Relaxed point defects in Ag3Al2V3O12 (Ia-3d)

Each is one defect in a periodic cell, named by the atoms that it adds and removes. Nearby atoms may have rearranged, and its site needn't be the most stable one. Unless it was free, the lattice is the bulk crystal's, which may come from another functional.

V in place of one Ag atom (Ag11Al8O48V13, charge +4), relaxed in r2SCAN:
80
Lattice="6.1281 6.1281 -6.1281 6.1281 6.1281 6.1281 6.1281 -6.1281 -6.1281" pbc="T T T"
O 12.368 0.454 -10.219
O 9.822 -1.24 -9.783
V 10.889 -0.045 -9.233
Al 9.21 3.049 -9.168
O 9.907 1.221 -8.72
O 13.552 2.246 -8.738
V 12.273 3.053 -7.626
O 9.751 -2.471 -7.51
O 8.749 3.438 -7.41
O 7.878 -0.459 -6.722
O 11.769 1.743 -6.671
O 10.566 5.51 -6.671
O 6.657 -4.278 -6.619
O 12.846 4.292 -6.585
Ag 15.418 4.64 -6.263
V 9.179 -1.494 -6.198
V 9.246 4.531 -6.144
Al 12.288 6.07 -6.104
Ag 9.168 1.52 -6.033
O 6.557 1.79 -5.75
O 7.998 5.642 -5.753
O 10.516 -0.493 -5.704
O 5.645 4.46 -5.606
O 14.032 6.609 -5.529
O 8.656 -2.546 -4.913
O 14.744 2.615 -4.901
V 6.069 3.063 -4.659
O 9.669 3.586 -4.748
Ag 6.083 -2.943 -4.607
Ag 12.14 2.905 -4.557
O 6.6 -0.461 -4.376
O 11.622 5.527 -4.303
O 4.761 2.53 -3.665
O 7.323 3.466 -3.563
O 9.295 7.318 -3.58
O 8.752 1.221 -3.526
O 13.57 8.594 -3.535
Al 9.157 -3.047 -3.156
V 7.629 -0.026 -3.056
Al 15.29 3.093 -3.118
V 10.56 6.092 -3.113
Ag 13.787 6.129 -3.065
Ag 10.723 0.039 -3.032
Ag 4.599 0.088 -2.979
Al 9.061 3.031 -3.033
V 7.662 6.481 -2.735
O 4.931 -2.558 -2.596
O 13.544 3.668 -2.594
O 9.1 5.096 -2.613
O 8.54 -1.418 -2.544
O 10.881 2.773 -2.518
O 5.991 5.606 -1.872
O 11.542 6.611 -1.85
O 6.659 0.513 -1.73
Ag 6.059 2.947 -1.508
V 12.258 3.145 -1.539
Ag 12.259 9.286 -1.543
O 9.668 8.645 -1.32
O 8.664 2.586 -1.221
O 7.886 6.583 -0.848
O 11.704 4.427 -0.506
O 10.567 0.556 -0.297
Al 0.131 0.037 -0.055
Ag 3.13 1.557 -0.114
Al 6.153 6.027 0.005
Al 12.235 6.157 -0.015
V 9.162 7.69 -0.013
V 9.191 1.535 0.073
Ag 9.233 4.59 0.106
O 6.655 4.269 0.511
O 10.38 6.592 0.5
O 5.555 1.667 0.598
O 9.746 2.568 1.354
V 6.136 2.984 1.567
O 6.816 6.645 1.614
O 4.801 3.467 2.575
O 8.723 4.814 2.599
V 7.697 6.137 3.026
O 8.663 7.463 3.571
O 6.557 5.674 4.262

V in place of one Ag atom (Ag11Al8O48V13, charge +3, atomic moments summing to 0.9 μB), loosely relaxed in r2SCAN:
80
Lattice="6.1281 6.1281 -6.1281 6.1281 6.1281 6.1281 6.1281 -6.1281 -6.1281" pbc="T T T"
O 12.335 0.486 -10.223
O 9.79 -1.25 -9.769
V 10.849 -0.04 -9.219
Al 9.189 3.05 -9.169
O 9.864 1.228 -8.701
O 13.524 2.338 -8.728
V 12.238 3.056 -7.621
O 9.727 -2.503 -7.492
O 8.71 3.479 -7.419
O 7.882 -0.47 -6.709
O 11.74 1.74 -6.663
O 10.553 5.525 -6.676
O 6.686 -4.294 -6.622
O 12.83 4.3 -6.596
V 9.175 -1.513 -6.182
Ag 15.407 4.639 -6.244
Ag 9.19 1.507 -6.056
V 9.241 4.536 -6.14
Al 12.279 6.073 -6.105
O 10.514 -0.523 -5.673
O 6.596 1.804 -5.717
O 7.998 5.642 -5.702
O 5.655 4.463 -5.581
O 14.025 6.588 -5.528
O 8.638 -2.554 -4.896
O 14.753 2.592 -4.907
O 9.692 3.549 -4.786
Ag 6.035 -2.885 -4.625
Ag 12.174 2.938 -4.568
V 6.104 3.079 -4.633
O 6.596 -0.459 -4.382
O 11.608 5.538 -4.311
O 4.787 2.543 -3.646
O 8.721 1.252 -3.547
O 7.364 3.531 -3.549
O 9.28 7.304 -3.528
O 13.556 8.603 -3.538
Al 9.146 -3.035 -3.141
V 7.633 -0.009 -3.063
Ag 10.736 0.045 -3.083
Al 15.3 3.088 -3.122
V 10.58 6.079 -3.074
Ag 13.775 6.128 -3.056
Ag 4.6 0.074 -3.01
Al 9.112 3.052 -3.026
V 7.622 6.557 -2.825
O 4.883 -2.553 -2.574
O 8.59 -1.37 -2.552
O 13.549 3.647 -2.603
O 10.921 2.661 -2.523
O 9.33 4.957 -2.549
O 5.855 5.587 -1.848
O 11.602 6.641 -1.837
O 6.652 0.509 -1.734
Ag 6.077 2.934 -1.516
V 12.269 3.118 -1.541
Ag 12.242 9.275 -1.531
O 9.675 8.673 -1.324
O 8.685 2.517 -1.23
O 7.878 6.593 -0.869
O 11.708 4.421 -0.538
O 10.584 0.538 -0.28
Ag 3.149 1.548 -0.146
Al 0.139 0.036 -0.05
Al 6.15 6.034 -0.016
Al 12.238 6.172 -0.031
V 9.155 7.68 -0.043
V 9.197 1.51 0.079
Ag 9.205 4.595 0.11
O 6.659 4.276 0.506
O 10.408 6.642 0.486
O 5.56 1.674 0.579
O 9.734 2.554 1.36
V 6.13 2.99 1.556
O 6.779 6.639 1.622
O 4.794 3.462 2.561
O 8.711 4.814 2.57
V 7.687 6.131 3.017
O 8.67 7.45 3.546
O 6.581 5.657 4.279

V in place of one Al atom (Ag12Al7O48V13, charge +2), relaxed in r2SCAN:
80
Lattice="6.1281 6.1281 -6.1281 6.1281 6.1281 6.1281 6.1281 -6.1281 -6.1281" pbc="T T T"
O 11.793 0.539 -10.508
V 10.723 -0.004 -9.191
O 9.709 1.283 -8.666
O 13.539 2.541 -8.702
V 12.243 3.055 -7.667
O 8.644 3.583 -7.424
O 7.891 -0.508 -6.661
O 6.665 -4.381 -6.6
O 11.722 1.761 -6.639
O 12.755 4.364 -6.643
V 9.188 -1.537 -6.143
Al 6.129 -0.002 -6.129
Ag 9.209 1.529 -6.129
V 9.197 4.587 -6.135
Ag 15.164 4.575 -6.142
O 10.493 -0.516 -5.628
O 6.661 1.798 -5.64
O 7.88 5.659 -5.602
O 14.055 6.617 -5.594
O 8.674 -2.574 -4.847
O 14.793 2.552 -4.812
O 9.724 3.579 -4.843
Ag 6.151 -2.914 -4.579
V 6.13 3.06 -4.592
Ag 12.255 3.072 -4.599
O 6.641 -0.498 -4.365
O 11.749 5.592 -4.368
O 12.75 0.536 -4.334
O 8.684 1.314 -3.593
O 4.842 2.529 -3.58
O 7.421 3.612 -3.591
O 15.848 4.835 -3.613
O 9.691 7.41 -3.585
O 13.574 8.664 -3.579
Ag 10.709 -0.002 -3.2
Al 3.067 -3.065 -3.067
Ag 4.6 -0.002 -3.078
V 7.665 0.015 -3.058
Al 3.065 3.062 -3.064
Al 9.192 3.064 -3.066
V 10.722 6.112 -3.072
Ag 13.786 6.129 -3.052
Ag 7.677 6.134 -2.93
O 4.814 -2.538 -2.555
O 8.697 -1.282 -2.545
O 2.537 1.29 -2.515
O 10.965 2.515 -2.541
O 13.544 3.597 -2.549
O 9.702 4.813 -2.539
O 6.637 0.536 -1.763
O 5.637 5.591 -1.797
O 11.746 6.623 -1.764
Ag 12.246 9.036 -1.553
Ag 6.132 3.056 -1.531
V 12.255 3.066 -1.538
O 8.662 2.549 -1.288
O 3.593 3.573 -1.316
O 9.715 8.703 -1.281
O 4.33 -0.49 -0.538
O 10.504 0.466 -0.531
O 11.723 4.328 -0.489
O 7.894 6.643 -0.503
Al 6.129 0 -0.002
Ag 3.218 1.55 0.017
V 9.189 1.539 0.002
Ag 9.179 4.598 -0.001
Al 6.129 6.128 -0.001
V 9.199 7.664 0.012
O 5.631 1.764 0.512
O 6.665 4.367 0.507
O 10.495 6.634 0.532
O 11.717 10.505 0.468
O 9.742 2.543 1.29
V 6.144 3.072 1.535
O 8.677 4.843 2.534
O 4.85 3.587 2.572
Al 3.067 3.065 3.064
V 7.663 6.13 3.06
O 6.591 5.585 4.376
V 6.127 6.125 6.126

V in place of one Al atom (Ag12Al7O48V13, charge +1, atomic moments summing to 0.9 μB), relaxed in r2SCAN:
80
Lattice="6.1281 6.1281 -6.1281 6.1281 6.1281 6.1281 6.1281 -6.1281 -6.1281" pbc="T T T"
O 11.719 0.548 -10.449
V 10.693 -0.007 -9.163
O 13.554 2.523 -8.693
O 9.672 1.289 -8.647
V 12.26 3.053 -7.667
O 8.66 3.57 -7.424
O 7.889 -0.509 -6.656
O 6.661 -4.38 -6.611
O 11.726 1.762 -6.642
O 12.773 4.36 -6.643
V 9.184 -1.535 -6.128
Al 6.129 -0.001 -6.129
Ag 9.21 1.524 -6.126
V 9.215 4.573 -6.129
Ag 15.199 4.58 -6.132
O 10.485 -0.516 -5.602
O 6.666 1.789 -5.633
O 7.929 5.621 -5.573
O 14.032 6.636 -5.593
O 8.655 -2.571 -4.84
O 14.801 2.547 -4.825
O 9.741 3.551 -4.833
Ag 6.127 -2.957 -4.583
V 6.133 3.053 -4.592
Ag 12.256 3.051 -4.606
O 6.633 -0.504 -4.365
O 12.769 0.539 -4.366
O 11.753 5.59 -4.366
O 8.686 1.305 -3.585
O 4.848 2.529 -3.576
O 7.422 3.605 -3.591
O 15.828 4.82 -3.609
O 9.711 7.419 -3.591
O 13.556 8.678 -3.572
Al 3.065 -3.065 -3.065
Ag 4.599 -0.001 -3.065
V 7.659 0.008 -3.059
Ag 10.721 0.003 -3.134
Al 3.065 3.063 -3.066
Al 9.193 3.064 -3.065
V 10.728 6.118 -3.071
Ag 13.787 6.128 -3.065
Ag 7.665 6.125 -2.999
O 4.83 -2.551 -2.558
O 13.538 3.597 -2.555
O 8.676 -1.293 -2.54
O 2.558 1.306 -2.522
O 10.964 2.522 -2.54
O 9.7 4.823 -2.546
O 6.634 0.536 -1.764
O 5.618 5.587 -1.766
O 11.754 6.631 -1.765
Ag 6.129 3.074 -1.525
V 12.254 3.073 -1.539
Ag 12.26 9.083 -1.548
O 8.645 2.575 -1.297
O 3.585 3.579 -1.307
O 9.732 8.697 -1.291
O 10.457 0.506 -0.557
O 4.354 -0.509 -0.537
O 11.721 4.337 -0.498
O 7.903 6.642 -0.53
V 0.001 -0.001 -0.001
Al 6.129 -0.001 -0.001
Ag 3.186 1.546 0.001
V 9.171 1.554 -0.001
Ag 9.178 4.602 -0.004
Al 6.13 6.127 -0.002
V 9.203 7.661 -0.003
O 5.613 1.767 0.513
O 6.661 4.364 0.511
O 10.497 6.635 0.525
O 11.725 10.506 0.48
O 9.726 2.556 1.293
V 6.127 3.074 1.536
O 8.714 4.837 2.517
O 4.833 3.604 2.563
V 7.693 6.134 3.032
Al 3.066 3.063 3.062
O 6.667 5.579 4.318

One Ag vacancy (Ag23Al16O96V24, charge -1), relaxed in r2SCAN:
159
Lattice="0 0 -12.2561 0 12.2561 0 12.2561 0 0" pbc="T T T"
V 9.192 1.528 -12.252
V 3.065 4.592 -12.252
Ag 9.19 4.59 -12.253
Al 6.126 6.127 -12.253
Ag 3.038 1.508 -12.18
Al 0 6.115 -12.249
Ag 9.198 10.728 -12.242
Al 0.014 12.242 -12.226
Al 6.116 12.252 -12.244
O 5.597 1.772 -11.751
O 0.522 7.879 -11.764
O 11.72 10.477 -11.766
O 1.78 11.719 -11.778
O 7.892 0.506 -11.729
O 6.654 4.36 -11.745
O 4.359 5.623 -11.727
O 10.48 6.626 -11.731
O 9.722 2.56 -10.964
O 2.533 3.576 -10.955
O 8.659 8.682 -10.964
O 3.6 9.682 -10.972
Ag 0.025 2.99 -10.7
V 6.127 3.061 -10.719
Ag 6.121 9.206 -10.721
V 12.245 9.177 -10.735
O 11.789 0.519 -10.478
O 0.511 5.59 -10.485
O 6.636 6.66 -10.487
O 5.598 11.732 -10.488
O 3.53 1.287 -9.71
O 7.427 2.537 -9.697
O 4.827 3.584 -9.701
O 8.684 4.831 -9.717
O 2.57 7.417 -9.72
O 10.954 8.64 -9.702
O 1.283 9.67 -9.73
O 9.722 10.96 -9.716
V 4.542 0 -9.192
Ag 7.66 0.001 -9.192
V 10.777 0.001 -9.191
Al 3.049 3.035 -9.178
Al 9.203 3.052 -9.187
V 1.538 6.129 -9.192
Ag 4.598 6.128 -9.192
V 7.662 6.129 -9.192
Ag 10.731 6.128 -9.192
Al 3.05 9.221 -9.207
Al 9.204 9.205 -9.197
O 9.722 1.297 -8.668
O 1.283 2.587 -8.655
O 10.953 3.616 -8.682
O 2.569 4.84 -8.664
O 8.684 7.426 -8.667
O 4.828 8.673 -8.683
O 7.427 9.72 -8.687
O 3.53 10.969 -8.674
O 5.597 0.525 -7.896
O 6.636 5.597 -7.897
O 0.511 6.666 -7.9
O 11.789 11.738 -7.904
Ag 6.12 3.051 -7.664
V 6.127 9.196 -7.665
Ag 0.029 9.275 -7.685
V 12.245 3.079 -7.649
O 3.599 2.573 -7.412
O 8.658 3.574 -7.419
O 2.534 8.681 -7.429
O 9.722 9.698 -7.42
O 10.48 5.631 -6.653
O 4.359 6.634 -6.656
O 7.892 11.751 -6.656
O 1.779 0.538 -6.605
O 11.719 1.78 -6.618
O 0.522 4.378 -6.621
O 6.654 7.896 -6.639
O 5.597 10.484 -6.633
Al 0.013 0.016 -6.157
Ag 3.035 10.749 -6.206
Al 6.115 0.005 -6.14
V 3.074 1.543 -6.113
Ag 9.198 1.529 -6.141
Ag 3.055 4.597 -6.127
V 9.189 4.599 -6.127
Al 0 6.142 -6.135
Al 6.126 6.129 -6.131
V 3.065 7.666 -6.132
Ag 9.191 7.667 -6.131
V 9.192 10.729 -6.131
O 4.365 0.51 -5.576
O 6.66 1.773 -5.618
O 5.601 4.36 -5.618
O 7.894 5.625 -5.596
O 1.769 6.644 -5.596
O 11.726 7.909 -5.634
O 0.529 10.494 -5.615
O 10.491 11.748 -5.608
O 2.542 2.572 -4.814
O 9.719 3.574 -4.832
O 3.594 8.699 -4.844
O 8.665 9.703 -4.832
Ag 0.01 3.066 -4.595
V 6.13 3.066 -4.593
Ag 6.129 9.196 -4.603
V 12.254 9.197 -4.6
O 0.493 0.529 -4.352
O 11.747 5.612 -4.361
O 5.622 6.657 -4.36
O 6.635 11.731 -4.361
O 8.683 1.296 -3.595
O 4.839 2.54 -3.562
O 7.426 3.596 -3.567
O 3.572 4.832 -3.58
O 9.697 7.425 -3.593
O 1.294 8.66 -3.58
O 10.96 9.721 -3.568
O 2.552 10.964 -3.601
V 1.525 0.001 -3.064
Ag 4.589 0 -3.064
V 7.657 0.001 -3.064
Ag 10.721 0 -3.063
Al 3.063 3.057 -3.051
Al 9.193 3.061 -3.063
Ag 1.531 6.129 -3.064
V 4.598 6.128 -3.064
Ag 7.659 6.128 -3.063
V 10.721 6.128 -3.064
Al 3.063 9.2 -3.077
Al 9.193 9.195 -3.065
O 10.96 2.536 -2.56
O 7.425 8.661 -2.561
O 4.839 9.717 -2.566
O 2.552 1.293 -2.526
O 1.294 3.597 -2.548
O 9.697 4.832 -2.536
O 3.572 7.425 -2.547
O 8.683 10.961 -2.532
O 6.635 0.525 -1.766
O 5.622 5.599 -1.767
O 11.747 6.645 -1.768
O 0.494 11.729 -1.775
Ag 6.13 3.061 -1.526
V 12.254 3.06 -1.528
Ag 0.01 9.191 -1.533
V 6.13 9.191 -1.535
O 8.665 2.554 -1.296
O 3.593 3.558 -1.284
O 9.718 8.683 -1.296
O 2.541 9.685 -1.313
O 4.366 11.747 -0.552
O 10.492 0.51 -0.519
O 0.529 1.764 -0.512
O 11.726 4.349 -0.494
O 1.769 5.613 -0.533
O 7.894 6.631 -0.531
O 5.601 7.897 -0.51
O 6.661 10.484 -0.51
Ag 3.055 7.659 -0.001
V 9.189 7.657 -0.001
V 3.074 10.713 -0.015
